Relaxed point defects in Ca3Rh4Sn4 (I-43m)

Each is one defect in a periodic cell, named by the atoms that it adds and removes. Nearby atoms may have rearranged, and its site needn't be the most stable one. Unless it was free, the lattice is the bulk crystal's, which may come from another functional.

One Sn vacancy (Ca15Rh20Sn19), relaxed in r2SCAN:
54
Lattice="-7.9842 0 7.9842 7.9842 7.9842 0 -27.9446 -3.9921 3.9921" pbc="T T T"
Sn -1.448 1.566 1.522
Sn 1.457 6.314 1.457
Sn -5.473 2.403 2.512
Sn -2.383 5.454 2.502
Rh -2.951 2.947 3.002
Rh -10.944 2.958 2.976
Rh -4.974 4.977 3.01
Ca -15.954 3.808 3.775
Ca -7.971 4.027 3.792
Ca -20.024 0.015 3.929
Ca -15.895 -0.018 3.925
Ca -7.901 -0.067 3.975
Ca -11.879 -0.06 4.089
Ca -24.486 -0.522 4.488
Rh -4.983 2.947 5.033
Rh -20.957 3.025 5.01
Rh -12.992 2.958 5.025
Rh -2.957 5.034 5.027
Rh -11.013 5.061 4.955
Rh -26.816 -2.838 5.121
Sn -21.59 -2.487 5.453
Sn -10.441 2.548 5.528
Sn -18.428 2.563 5.525
Sn -5.482 5.454 5.601
Sn -17.577 -1.392 6.375
Sn -22.435 1.498 6.353
Sn -14.466 1.587 6.539
Sn -6.463 1.566 6.536
Sn -1.521 6.515 6.464
Rh -14.999 -1.009 6.916
Rh -22.867 -0.967 7.023
Rh -24.922 1.066 7.015
Rh -16.986 1.081 6.966
Rh -9.004 1.067 6.964
Ca -16.538 4.542 7.415
Ca -27.448 -0.522 7.451
Ca -8.233 4.063 7.735
Ca -20.178 3.808 7.999
Ca -23.946 3.901 7.991
Ca -12.177 4.027 7.998
Ca -11.994 -0.067 8.067
Ca -20.028 -0.018 8.057
Rh -17.037 -1.009 8.953
Rh -14.904 0.92 9.048
Rh -22.946 1.018 8.99
Rh -24.914 -0.967 9.07
Sn -22.444 -1.656 9.493
Sn -30.374 -1.465 9.547
Sn -25.584 1.498 9.502
Sn -17.414 1.587 9.487
Sn -26.484 -2.487 10.347
Sn -21.436 2.323 10.5
Rh -21.014 4.923 10.923
Rh -26.926 3.025 10.979
